Relaxed point defects in GeSi7C8 (P3m1)

Each is one defect in a periodic cell, named by the atoms that it adds and removes. Nearby atoms may have rearranged, and its site needn't be the most stable one. Unless it was free, the lattice is the bulk crystal's, which may come from another functional.

B in place of one C atom (BC47Ge6Si42, charge +1, atomic moments summing to 1.3 μB), relaxed in r2SCAN+rVV10:
96
Lattice="0 0 -10.1529 0 -10.7034 0 -9.2694 -5.3517 0" pbc="T T T"
Ge -6.178 -10.7 -10.149
Ge -3.089 -5.348 -10.149
C -7.707 -13.369 -8.27
C -9.268 -10.704 -8.262
C -3.111 -10.706 -8.262
C -7.714 -8.051 -8.261
C -4.632 -8.033 -8.26
C -1.56 -8.016 -8.27
C -6.157 -5.355 -8.263
C -4.635 -2.682 -8.26
C -1.553 -2.699 -8.26
C -6.177 -10.705 -8.172
C -3.091 -5.353 -8.172
B 0 -0.025 -8.19
Si -9.268 -14.187 -7.607
Si -7.734 -11.595 -7.614
Si -4.633 -11.614 -7.608
Si -9.268 -8.925 -7.62
Si -6.168 -8.917 -7.608
Si -3.091 -8.925 -7.622
Si -7.655 -6.289 -7.574
Si -4.633 -6.262 -7.609
Si -1.533 -6.243 -7.614
Si -6.175 -3.574 -7.622
Si -3.098 -3.565 -7.608
Si -1.611 -0.937 -7.572
C -9.268 -14.207 -5.728
C -7.773 -11.629 -5.733
C -4.589 -11.63 -5.727
C -9.268 -8.924 -5.715
C -6.176 -8.868 -5.726
C -3.091 -8.926 -5.719
C -7.655 -6.289 -5.702
C -4.679 -6.279 -5.728
C -1.495 -6.277 -5.733
C -6.176 -3.574 -5.719
C -3.091 -3.517 -5.725
C -1.614 -0.938 -5.7
Si -7.714 -13.38 -5.083
Si -9.268 -10.711 -5.082
Ge -6.179 -10.707 -5.065
Si -3.099 -10.705 -5.071
Si -7.72 -8.04 -5.07
Si -4.637 -8.03 -5.08
Si -1.553 -8.028 -5.083
Si -6.169 -5.354 -5.073
Ge -3.089 -5.356 -5.065
Si -4.63 -2.678 -5.079
Si -1.547 -2.688 -5.069
Ge 0.001 -0.008 -5.078
C -7.715 -13.38 -3.191
C -9.268 -10.704 -3.185
C -3.094 -10.7 -3.18
C -7.726 -8.036 -3.177
C -4.633 -8.03 -3.182
C -1.551 -8.028 -3.19
C -6.173 -5.348 -3.182
C -4.633 -2.678 -3.182
C -1.541 -2.685 -3.176
C -6.179 -10.704 -3.09
C -9.268 -5.351 -3.103
C -3.089 -5.352 -3.09
Si -9.268 -14.247 -2.557
Si -7.735 -11.601 -2.542
Si -4.623 -11.604 -2.536
Si -9.268 -8.923 -2.542
Si -6.177 -8.906 -2.534
Si -3.092 -8.919 -2.547
Si -7.707 -6.252 -2.547
Si -4.644 -6.253 -2.537
Si -1.532 -6.249 -2.542
Si -6.175 -3.567 -2.547
Si -3.089 -3.555 -2.533
Si -1.559 -0.9 -2.546
C -9.268 -14.19 -0.687
C -7.772 -11.62 -0.657
C -4.587 -11.624 -0.652
C -1.602 -11.626 -0.668
C -7.665 -6.274 -0.669
C -4.68 -6.273 -0.653
C -1.495 -6.268 -0.656
C -9.268 -8.918 -0.636
C -6.177 -8.859 -0.65
C -3.089 -8.918 -0.641
C -6.177 -3.566 -0.641
C -3.089 -3.507 -0.649
Ge -9.266 -16.026 -0.02
Si -7.723 -13.373 -0.019
Si -4.63 -13.376 -0.006
Si -9.268 -10.704 -0.009
Si -3.089 -10.704 -0.008
Si -7.723 -8.021 -0.007
Si -4.636 -8.024 -0.007
Si -1.543 -8.021 -0.019
Si -6.177 -5.352 -0.01
Si -1.544 -2.67 -0.006

B in place of one C atom (BC47Ge6Si42, atomic moments summing to 0.6 μB), relaxed in r2SCAN+rVV10:
96
Lattice="0 0 -10.1529 0 -10.7034 0 -9.2694 -5.3517 0" pbc="T T T"
Ge -6.187 -10.701 -10.148
Ge -0.002 -10.696 -10.149
Ge -3.089 -5.35 -10.148
B -7.718 -13.363 -8.276
C -3.09 -10.707 -8.26
C -7.725 -8.031 -8.262
C -4.621 -8.028 -8.264
C -1.547 -8.032 -8.266
C -6.165 -5.377 -8.26
C -0.009 -5.326 -8.264
C -4.634 -2.681 -8.264
C -1.552 -2.681 -8.265
C -6.164 -10.673 -8.169
C -3.087 -5.356 -8.169
C -0.014 -0.032 -8.169
Si -7.729 -11.566 -7.593
Si -4.629 -11.605 -7.614
Si -0.015 -8.954 -7.587
Si -6.17 -8.896 -7.614
Si -3.088 -8.93 -7.623
Si -7.712 -6.26 -7.614
Si -4.634 -6.264 -7.612
Si -1.521 -6.255 -7.616
Si -6.157 -3.614 -7.587
Si -3.087 -3.564 -7.612
Si -0.003 -3.564 -7.624
Si -1.567 -0.915 -7.613
C -7.772 -11.603 -5.703
C -4.587 -11.626 -5.729
C -6.177 -8.855 -5.729
C -3.091 -8.923 -5.72
C -0.011 -8.874 -5.709
C -7.674 -6.273 -5.729
C -4.679 -6.276 -5.728
C -1.492 -6.274 -5.731
C -6.164 -3.582 -5.692
C -0.001 -3.563 -5.719
C -3.086 -3.511 -5.73
C -1.597 -0.924 -5.729
Si -7.727 -13.371 -5.093
Ge -6.175 -10.696 -5.066
Si -3.09 -10.708 -5.082
Si -7.721 -8.026 -5.083
Si -4.635 -8.026 -5.082
Si -1.547 -8.025 -5.081
Si -6.176 -5.363 -5.074
Ge -3.087 -5.352 -5.07
Si -0.001 -5.347 -5.079
Si -4.627 -2.674 -5.078
Si -1.546 -2.674 -5.082
Ge 0 -0.008 -5.064
C -7.722 -13.378 -3.193
C -3.089 -10.702 -3.183
C -7.726 -8.03 -3.183
C -4.631 -8.029 -3.184
C -1.553 -8.024 -3.189
C -6.179 -5.359 -3.182
C -0.008 -5.344 -3.186
C -4.631 -2.673 -3.186
C -1.543 -2.676 -3.185
C -6.173 -10.698 -3.092
C -3.091 -5.351 -3.091
C 0 -0.007 -3.092
Si -7.737 -11.593 -2.553
Si -0.005 -8.908 -2.555
Si -6.176 -3.571 -2.56
Si -4.623 -11.601 -2.535
Si -6.178 -8.903 -2.536
Si -3.09 -8.919 -2.548
Si -7.713 -6.253 -2.534
Si -4.645 -6.252 -2.536
Si -1.533 -6.249 -2.536
Si -3.089 -3.552 -2.538
Si -0.001 -3.566 -2.547
Si -1.558 -0.9 -2.536
C -7.776 -11.605 -0.686
C -1.597 -11.624 -0.652
C -6.179 -8.856 -0.652
C -0.014 -8.867 -0.685
C -4.682 -6.272 -0.652
C -1.496 -6.27 -0.651
C -6.169 -3.575 -0.67
C -3.09 -3.508 -0.653
C -4.589 -11.623 -0.649
C -3.091 -8.92 -0.642
C -7.676 -6.269 -0.648
C -0.001 -3.561 -0.642
Si -7.732 -13.367 -0.052
Si -4.64 -13.379 -0.012
Si -9.265 -10.702 -0.011
Si -3.092 -10.706 -0.007
Si -7.722 -8.023 -0.008
Si -4.636 -8.024 -0.009
Si -1.538 -8.027 -0.015
Si -6.178 -5.349 -0.008
Si -1.548 -2.672 -0.01

B in place of one C atom (BC95Ge12Si84, charge -1), relaxed in r2SCAN+rVV10:
192
Lattice="6.1796 -10.7034 5.0765 -12.3592 0 5.0765 -6.1796 -10.7034 -5.0765" pbc="T T T"
Ge -6.177 -10.703 -5.068
C -4.635 -13.381 -3.183
C -9.269 -10.703 -3.182
C -4.636 -8.027 -3.181
C -6.178 -10.706 -3.089
Si -3.088 -14.258 -2.538
Si -7.736 -11.603 -2.537
Si -4.622 -11.604 -2.536
Si -9.262 -8.919 -2.54
Si -6.188 -8.903 -2.531
Si -4.653 -6.244 -2.531
C -4.69 -16.979 -0.657
C -1.493 -16.977 -0.654
C -9.271 -14.217 -0.651
C -3.089 -14.213 -0.657
C -13.955 -11.626 -0.651
C -7.776 -11.632 -0.651
C -4.578 -11.634 -0.652
C -1.595 -11.624 -0.651
C -12.36 -8.862 -0.65
C -1.482 -6.274 -0.652
C -3.084 -3.507 -0.651
C -6.179 -14.274 -0.64
C -10.768 -11.637 -0.65
C -9.283 -8.951 -0.635
C -6.173 -8.89 -0.646
C -3.091 -8.919 -0.639
B -7.685 -6.267 -0.638
C -4.658 -6.266 -0.646
Si -1.542 -18.735 -0.011
Ge -9.269 -16.058 0.008
Si -6.181 -16.061 -0.006
Ge -3.095 -16.054 -0.002
Si -10.815 -13.383 -0.004
Si -7.728 -13.381 -0.007
Si -4.629 -13.381 -0.006
Si -1.548 -13.379 -0.005
Si -15.448 -10.706 -0.006
Ge -12.358 -10.703 0.004
Si -9.276 -10.715 -0.007
Ge -6.174 -10.713 0.007
Si -3.09 -10.706 -0.007
Ge -0.001 -10.704 0.007
Si -10.81 -8.021 -0.01
Si -7.727 -8.047 0.012
Si -4.647 -8.021 -0.007
Si -1.542 -8.027 -0.009
Ge -9.273 -5.35 0.013
Ge -3.079 -5.354 0.005
Si -6.164 -5.341 0.012
Si -1.544 -2.674 -0.007
C -7.726 -18.733 1.895
C -4.63 -18.732 1.894
C -1.547 -18.746 1.868
C -12.36 -16.053 1.895
C -6.183 -16.054 1.893
C 0.011 -16.046 1.867
C -13.902 -13.379 1.895
C -10.818 -13.381 1.895
C -7.726 -13.384 1.894
C -4.638 -13.38 1.893
C -1.543 -13.383 1.894
C 1.544 -13.378 1.894
C -15.449 -10.7 1.895
C -9.272 -10.706 1.896
C -3.091 -10.701 1.895
C -7.727 -8.051 1.924
C -13.905 -8.029 1.895
C -10.81 -8.027 1.897
C -4.637 -8.027 1.898
C -1.548 -8.03 1.893
C 1.545 -8.03 1.895
C 0.001 -5.351 1.894
C -12.361 -5.349 1.894
C -6.16 -5.339 1.924
C -7.722 -2.681 1.897
C -4.633 -2.676 1.896
C -1.539 -2.679 1.893
C -9.271 -16.056 1.988
C -3.1 -16.05 1.957
C -12.359 -10.703 1.987
C -6.18 -10.708 1.99
C -0.001 -10.704 1.988
C -3.085 -5.353 1.989
C -9.285 -5.343 2.01
Si -6.175 -19.609 2.54
Si -13.892 -16.955 2.541
Si -10.827 -16.956 2.539
Si -7.713 -16.955 2.541
Si -4.642 -16.95 2.545
Si -1.533 -16.954 2.524
Si -12.36 -14.271 2.53
Si -9.272 -14.259 2.54
Si -6.18 -14.273 2.529
Si -3.092 -14.265 2.545
Si 0.002 -14.278 2.536
Si 3.09 -14.257 2.539
Si -13.916 -11.601 2.54
Si -10.802 -11.603 2.541
Si -7.738 -11.605 2.538
Si -4.624 -11.604 2.54
Si -1.559 -11.607 2.54
Si 1.558 -11.602 2.541
Si -15.452 -8.916 2.53
Si -12.356 -8.903 2.538
Si -9.268 -8.923 2.537
Si -6.184 -8.909 2.547
Si -3.095 -8.918 2.528
Si -0.002 -8.906 2.54
Si -7.713 -6.251 2.522
Si -1.532 -6.252 2.54
Si 1.533 -6.252 2.538
Si -13.89 -6.249 2.539
Si -10.825 -6.246 2.543
Si -4.646 -6.247 2.546
Si -9.272 -3.558 2.543
Si -6.176 -3.57 2.537
Si -3.088 -3.555 2.538
Si 0.003 -3.57 2.53
Si -7.736 -0.905 2.538
Si -4.621 -0.901 2.54
C -12.357 -19.567 4.421
C -9.27 -19.624 4.437
C -10.866 -16.978 4.42
C -7.685 -16.975 4.426
C -4.713 -16.972 4.426
C -12.359 -14.267 4.432
C -6.184 -14.269 4.436
C -9.272 -14.212 4.426
C -3.107 -14.192 4.426
C 0.021 -14.244 4.44
C -10.764 -11.624 4.426
C -7.777 -11.623 4.425
C -4.591 -11.616 4.427
C -1.596 -11.625 4.426
C 1.603 -11.616 4.426
C 4.587 -11.623 4.426
C -12.358 -8.863 4.425
C -9.273 -8.922 4.445
C -6.178 -8.861 4.433
C -3.09 -8.919 4.437
C -0.001 -8.863 4.426
C 3.089 -8.919 4.432
C -10.864 -6.275 4.431
C -7.674 -6.274 4.422
C -4.683 -6.275 4.433
C -1.495 -6.275 4.426
C -12.356 -3.569 4.436
C -6.181 -3.568 4.445
C -9.269 -3.507 4.431
C -10.762 -0.922 4.426
Si -10.819 -18.729 5.072
Si -7.722 -18.729 5.07
Si -12.355 -16.055 5.065
Ge -9.275 -16.056 5.085
Si -6.186 -16.06 5.068
Si -10.813 -13.376 5.071
Si -7.728 -13.377 5.069
Si -4.633 -13.372 5.068
Si -1.548 -13.387 5.066
Si 1.553 -13.37 5.069
Si -9.27 -10.706 5.072
Ge -6.182 -10.701 5.084
Si -3.09 -10.707 5.068
Ge 0 -10.705 5.083
Si 3.092 -10.702 5.071
Si -10.818 -8.027 5.072
Si -7.722 -8.023 5.069
Si -4.637 -8.027 5.073
Si -1.542 -8.028 5.071
Si 1.543 -8.026 5.071
Si -12.354 -5.356 5.07
Ge -9.266 -5.354 5.081
Si -6.183 -5.358 5.069
Si -10.81 -2.674 5.071
Si -7.727 -2.674 5.073
C -7.723 -13.377 6.97
C -4.637 -13.378 6.971
C -9.269 -10.7 6.971
C -3.089 -10.703 6.97
C -7.726 -8.029 6.971
C -4.631 -8.031 6.971
C -9.268 -16.055 7.064
C -6.178 -10.703 7.064
C 0 -10.705 7.065
C -9.269 -5.352 7.063
Si -6.179 -14.271 7.604
Si -7.736 -11.6 7.617
Si -4.622 -11.604 7.616
Si -9.271 -8.919 7.606
Si -6.179 -8.906 7.616
Si -3.089 -8.922 7.607
